Relaxed structures from a DFT study of Re on Mo's site beside a vacancy of Te in free-standing monolayer 2H-MoTe2

They can include metastable forms and reference structures, such as a clean host or a free molecule. Learned potentials proposed many of the starting structures, and made any amorphous part.

A slab (Mo35ReTe71, charge +1), relaxed in rev-vdW-DF2:
107
Lattice="21.2289 0 0 -10.6145 18.3848 0 0 0 20" pbc="T T F"
Te 0 2.036 8.038
Te 3.52 2.08 8.236
Te 17.709 2.08 8.236
Te 7.073 2.056 8.305
Te 10.614 2.053 8.321
Te 14.156 2.056 8.304
Te -1.783 5.055 8.257
Te 1.783 5.055 8.257
Te 5.314 5.112 8.299
Te 8.848 5.113 8.33
Te 12.381 5.113 8.33
Te 15.915 5.112 8.299
Te -3.544 8.158 8.31
Te 0 8.152 8.291
Te 3.544 8.158 8.31
Te 7.081 8.172 8.332
Te 10.614 8.174 8.335
Te 14.148 8.172 8.332
Te -5.316 11.233 8.328
Te -1.773 11.226 8.317
Te 1.773 11.226 8.317
Te 5.316 11.233 8.328
Te 8.849 11.234 8.33
Te 12.38 11.234 8.33
Te -7.09 14.304 8.304
Te -3.545 14.299 8.313
Te 0 14.299 8.314
Te 3.545 14.299 8.313
Te 7.091 14.304 8.303
Te 10.614 14.296 8.293
Te -8.894 17.386 8.251
Te -5.315 17.37 8.281
Te -1.772 17.372 8.313
Te 1.772 17.372 8.313
Te 5.315 17.37 8.281
Te 8.894 17.385 8.251
Mo 3.481 0.042 10.038
Mo 17.749 0.042 10.038
Re 0 0.191 9.961
Mo -1.627 2.94 9.985
Mo 1.626 2.94 9.985
Mo 7.049 0.014 10.108
Mo 10.615 0.009 10.125
Mo 14.18 0.014 10.108
Mo 5.271 3.068 10.098
Mo 8.835 3.066 10.132
Mo 12.394 3.066 10.132
Mo 15.958 3.067 10.098
Mo 0 6.053 10.052
Mo 3.525 6.089 10.101
Mo 7.067 6.123 10.135
Mo 10.614 6.132 10.146
Mo 14.162 6.123 10.135
Mo 17.704 6.088 10.101
Mo -5.303 9.181 10.136
Mo -1.767 9.163 10.114
Mo 1.767 9.163 10.114
Mo 5.303 9.182 10.136
Mo 8.847 9.195 10.147
Mo 12.382 9.195 10.147
Mo 0 12.249 10.123
Mo -7.089 12.276 10.134
Mo -3.543 12.256 10.127
Mo 3.543 12.256 10.127
Mo 7.089 12.276 10.134
Mo 10.614 12.276 10.134
Mo -5.332 15.34 10.107
Mo -1.776 15.326 10.12
Mo 1.776 15.326 10.12
Mo 5.332 15.339 10.107
Mo -8.874 15.368 10.092
Mo 8.873 15.368 10.092
Te -1.707 4.957 11.847
Te 1.707 4.957 11.847
Te -8.948 17.521 11.825
Te 8.948 17.521 11.825
Te 3.409 2.047 11.861
Te 7.034 2.047 11.923
Te 10.615 2.045 11.94
Te 14.195 2.047 11.923
Te 17.819 2.047 11.861
Te 5.28 5.09 11.931
Te 8.837 5.103 11.95
Te 12.392 5.103 11.95
Te 15.948 5.09 11.931
Te -3.518 8.127 11.927
Te 0 8.09 11.897
Te 3.518 8.127 11.927
Te -5.311 11.239 11.939
Te -1.768 11.214 11.926
Te 1.768 11.214 11.927
Te 5.311 11.239 11.939
Te -3.557 14.314 11.923
Te 0 14.301 11.928
Te 3.557 14.314 11.923
Te 7.107 14.35 11.922
Te 10.614 14.344 11.926
Te -7.107 14.35 11.922
Te -5.375 17.403 11.889
Te -1.789 17.375 11.923
Te 1.789 17.375 11.923
Te 5.375 17.403 11.889
Te 7.068 8.166 11.951
Te 10.614 8.173 11.962
Te 14.161 8.166 11.951
Te 8.848 11.251 11.95
Te 12.381 11.251 11.95

A slab (Mo35ReTe71, net moment 1 μB), relaxed in rev-vdW-DF2:
107
Lattice="21.2289 0 0 -10.6145 18.3848 0 0 0 20" pbc="T T F"
Te 0.024 2.017 8.047
Te 3.545 2.072 8.223
Te 17.718 2.069 8.249
Te 1.787 5.09 8.222
Te 8.839 17.354 8.193
Te 10.62 2.05 8.318
Te 7.082 2.052 8.301
Te 14.16 2.052 8.301
Te -1.77 5.035 8.272
Te 5.319 5.117 8.286
Te 8.852 5.113 8.325
Te 12.389 5.111 8.33
Te 15.925 5.106 8.301
Te -3.538 8.151 8.311
Te -0.003 8.157 8.284
Te 3.544 8.165 8.302
Te 7.083 8.176 8.322
Te 10.62 8.174 8.333
Te 14.155 8.169 8.332
Te -5.314 11.231 8.327
Te -1.776 11.227 8.312
Te 1.768 11.228 8.308
Te 5.312 11.232 8.318
Te 8.848 11.234 8.319
Te 12.383 11.237 8.331
Te -7.088 14.308 8.297
Te -3.547 14.298 8.313
Te -0.005 14.296 8.308
Te 3.534 14.293 8.301
Te 7.08 14.296 8.298
Te 10.612 14.297 8.283
Te -8.897 17.4 8.271
Te -5.31 17.367 8.268
Te -1.772 17.368 8.307
Te 1.763 17.366 8.306
Te 5.293 17.362 8.267
Re 21.09 0.13 9.926
Mo 17.728 0.006 10.028
Mo 3.527 0.051 10.04
Mo -1.596 2.908 9.998
Mo 1.661 3.016 9.951
Mo 0.013 6.069 10.048
Mo 7.054 0.003 10.102
Mo 10.612 0.004 10.12
Mo 14.167 0.005 10.101
Mo 5.285 3.079 10.085
Mo 8.842 3.064 10.126
Mo 12.399 3.061 10.128
Mo 15.958 3.062 10.096
Mo 3.524 6.095 10.085
Mo 7.07 6.129 10.125
Mo 10.619 6.131 10.141
Mo 14.17 6.119 10.135
Mo 17.712 6.084 10.101
Mo -5.297 9.18 10.134
Mo -1.764 9.169 10.111
Mo 1.765 9.171 10.105
Mo 5.304 9.185 10.125
Mo 8.848 9.198 10.139
Mo 12.387 9.194 10.143
Mo -0.002 12.25 10.117
Mo -7.082 12.28 10.13
Mo -3.542 12.255 10.125
Mo 3.538 12.255 10.118
Mo 7.085 12.267 10.123
Mo 10.605 12.277 10.125
Mo -5.33 15.344 10.104
Mo -1.774 15.325 10.116
Mo 1.77 15.32 10.113
Mo 5.313 15.332 10.096
Mo 8.862 15.376 10.075
Mo 12.353 15.351 10.08
Te 3.416 2.071 11.838
Te -1.688 4.944 11.842
Te -8.987 17.543 11.76
Te 8.9 17.501 11.849
Te 7.037 2.046 11.911
Te 10.617 2.042 11.934
Te 14.197 2.038 11.918
Te 17.824 2.024 11.854
Te 1.712 4.978 11.853
Te 5.281 5.095 11.916
Te 8.836 5.103 11.94
Te 12.397 5.1 11.944
Te 15.959 5.081 11.93
Te -3.511 8.124 11.924
Te 0.002 8.098 11.892
Te 3.519 8.128 11.912
Te 7.069 8.169 11.941
Te 14.165 8.164 11.947
Te -5.31 11.239 11.935
Te -1.768 11.216 11.924
Te 1.767 11.214 11.919
Te 5.307 11.238 11.929
Te 8.845 11.252 11.943
Te 12.38 11.257 11.939
Te -3.558 14.315 11.918
Te -0.002 14.298 11.923
Te 3.55 14.308 11.916
Te 7.101 14.346 11.902
Te -7.111 14.357 11.917
Te 10.607 14.352 11.911
Te -5.365 17.4 11.895
Te -1.788 17.373 11.92
Te 1.782 17.368 11.917
Te 5.355 17.39 11.881
Te 10.616 8.174 11.953

A slab (Mo35ReTe71, charge -1, net moment 2 μB), relaxed in rev-vdW-DF2:
107
Lattice="21.2289 0 0 -10.6145 18.3848 0 0 0 20" pbc="T T F"
Te 0 2.025 8.068
Te 3.56 2.053 8.192
Te 17.669 2.053 8.192
Te -1.777 5.076 8.223
Te 1.777 5.075 8.225
Te -8.85 17.381 8.217
Te -5.289 17.356 8.248
Te 5.29 17.357 8.248
Te 8.85 17.38 8.216
Te 7.082 2.047 8.282
Te 10.614 2.046 8.297
Te 14.146 2.047 8.281
Te 5.312 5.11 8.273
Te 8.847 5.112 8.306
Te 12.382 5.112 8.306
Te 15.917 5.11 8.273
Te -3.539 8.162 8.287
Te 0 8.159 8.265
Te 3.539 8.161 8.287
Te 7.078 8.175 8.31
Te 10.614 8.178 8.317
Te 14.151 8.175 8.31
Te -5.312 11.234 8.307
Te -1.77 11.228 8.29
Te 1.77 11.228 8.29
Te 5.312 11.234 8.306
Te 8.847 11.242 8.311
Te 12.382 11.242 8.311
Te -7.08 14.306 8.282
Te -3.535 14.292 8.287
Te 0 14.293 8.289
Te 3.535 14.292 8.286
Te 7.08 14.307 8.283
Te 10.615 14.308 8.27
Te -1.763 17.361 8.283
Te 1.763 17.361 8.283
Re -0.001 0.099 9.905
Mo -1.71 2.962 9.937
Mo 1.711 2.958 9.938
Mo 3.545 0.028 10.017
Mo 17.686 0.027 10.017
Mo -0.001 6.086 10.036
Mo 5.283 3.062 10.066
Mo 8.841 3.063 10.105
Mo 12.388 3.063 10.105
Mo 15.945 3.061 10.066
Mo 3.524 6.095 10.07
Mo 7.067 6.123 10.108
Mo 10.614 6.131 10.121
Mo 14.162 6.124 10.108
Mo 17.705 6.095 10.07
Mo -5.3 9.185 10.111
Mo -1.762 9.177 10.088
Mo 1.762 9.176 10.089
Mo 5.299 9.185 10.111
Mo 8.844 9.2 10.124
Mo 12.385 9.2 10.124
Mo 0 12.249 10.098
Mo -7.081 12.277 10.11
Mo -3.535 12.255 10.103
Mo 3.535 12.256 10.103
Mo 7.081 12.277 10.11
Mo 10.614 12.284 10.109
Mo -5.308 15.333 10.081
Mo -1.769 15.32 10.095
Mo 1.769 15.32 10.095
Mo 5.307 15.333 10.081
Mo -8.861 15.366 10.062
Mo 8.862 15.367 10.062
Mo -3.544 18.38 10.08
Mo 0 18.383 10.098
Mo 3.544 18.38 10.08
Te 3.434 2.038 11.841
Te 17.796 2.039 11.839
Te -1.709 4.955 11.816
Te 1.709 4.954 11.815
Te -8.932 17.53 11.783
Te 8.933 17.529 11.785
Te 7.039 2.039 11.889
Te 10.615 2.039 11.911
Te 14.19 2.039 11.889
Te 5.274 5.084 11.895
Te 8.834 5.101 11.921
Te 12.395 5.101 11.92
Te 15.955 5.084 11.894
Te -3.513 8.126 11.896
Te 0 8.106 11.876
Te 3.513 8.126 11.897
Te 7.064 8.166 11.922
Te 10.614 8.175 11.932
Te 14.164 8.165 11.923
Te -5.306 11.239 11.913
Te -1.766 11.215 11.904
Te 1.766 11.215 11.904
Te 5.306 11.24 11.912
Te 8.847 11.259 11.923
Te 12.382 11.259 11.922
Te -3.547 14.308 11.901
Te 0 14.296 11.903
Te 3.547 14.308 11.901
Te -7.101 14.356 11.892
Te 7.101 14.356 11.891
Te 10.615 14.364 11.893
Te -5.344 17.388 11.87
Te -1.78 17.366 11.9
Te 1.78 17.366 11.9
Te 5.344 17.389 11.87

A slab (Mo35ReTe71, charge -2, net moment 1 μB), relaxed in rev-vdW-DF2:
107
Lattice="21.2289 0 0 -10.6145 18.3848 0 0 0 20" pbc="T T F"
Te -8.746 17.294 8.014
Te 3.54 1.987 8.089
Te 7.088 2.014 8.143
Te 17.575 2.047 8.09
Te -1.783 5.094 8.087
Te 1.743 5.088 8.09
Te -3.53 8.194 8.143
Te -6.991 14.241 8.126
Te 10.585 2.032 8.229
Te 14.093 2.038 8.179
Te 8.825 5.105 8.177
Te 12.368 5.114 8.177
Te 3.536 8.182 8.152
Te 7.068 8.171 8.178
Te 10.606 8.184 8.232
Te 14.15 8.18 8.176
Te -5.278 11.22 8.234
Te -1.743 11.224 8.165
Te 1.775 11.227 8.169
Te 5.315 11.242 8.228
Te 8.849 11.268 8.184
Te 12.388 11.251 8.178
Te -3.496 14.272 8.159
Te 0.009 14.281 8.218
Te 3.545 14.297 8.193
Te 7.092 14.333 8.16
Te -1.766 17.335 8.164
Te 1.743 17.349 8.173
Te 5.253 17.363 8.2
Te 5.248 5.061 8.304
Te 15.944 5.129 8.283
Te -0.002 8.11 8.291
Te 10.675 14.375 8.295
Te -5.315 17.344 8.301
Te 8.816 17.495 8.256
Mo 3.389 0.029 9.999
Mo 7.164 0.028 10
Mo 17.532 0.136 10.001
Te -0.03 1.849 9.998
Mo 5.312 2.868 9.999
Mo 15.862 2.994 10.001
Mo 8.779 3.073 10.001
Mo 12.369 3.087 10.001
Mo 2.16 3.253 9.998
Mo 19.029 3.28 10
Mo -0.012 5.927 9.999
Mo 10.596 6.095 10.001
Mo -3.412 6.234 10
Mo 3.385 6.202 9.999
Mo 7.104 6.15 10
Mo 14.093 6.171 10.001
Mo 15.942 9.139 10.001
Mo -1.835 9.223 10
Mo 1.837 9.218 10
Mo 5.295 9.151 10.001
Mo 8.802 9.228 10.002
Mo 12.417 9.226 10.002
Mo 0.013 12.208 10.001
Mo 10.63 12.23 10.002
Mo -7.077 12.268 10.002
Mo -3.461 12.266 10.001
Mo 3.506 12.261 10.001
Mo 7.102 12.304 10.002
Mo -5.265 15.184 10.001
Mo -1.786 15.317 10.001
Mo 1.782 15.329 10.001
Mo 5.318 15.301 10.002
Mo -8.566 15.366 10.002
Mo 8.756 15.392 10.002
Re 10.851 17.7 9.999
Mo -0.022 18.326 10.001
Mo 3.462 18.379 10.001
Te 5.248 5.061 11.696
Te 15.945 5.129 11.719
Te -0.002 8.109 11.708
Te 10.676 14.375 11.709
Te -5.315 17.345 11.699
Te 8.816 17.497 11.746
Te 10.585 2.032 11.773
Te 14.093 2.038 11.824
Te 8.824 5.104 11.825
Te 12.368 5.114 11.825
Te 3.535 8.181 11.849
Te 7.067 8.17 11.824
Te 10.606 8.184 11.771
Te 14.15 8.18 11.826
Te -5.277 11.22 11.768
Te -1.743 11.223 11.837
Te 1.775 11.226 11.833
Te 5.315 11.241 11.775
Te 8.849 11.267 11.82
Te 12.388 11.251 11.826
Te -3.496 14.272 11.843
Te 0.009 14.28 11.784
Te 3.545 14.297 11.811
Te 7.091 14.333 11.844
Te -1.767 17.336 11.837
Te 1.742 17.349 11.83
Te 5.253 17.364 11.803
Te 3.54 1.987 11.909
Te 7.087 2.014 11.857
Te 17.576 2.048 11.911
Te -1.782 5.094 11.912
Te 1.743 5.087 11.908
Te -3.53 8.194 11.858
Te -6.991 14.242 11.877
Te -8.746 17.296 11.986
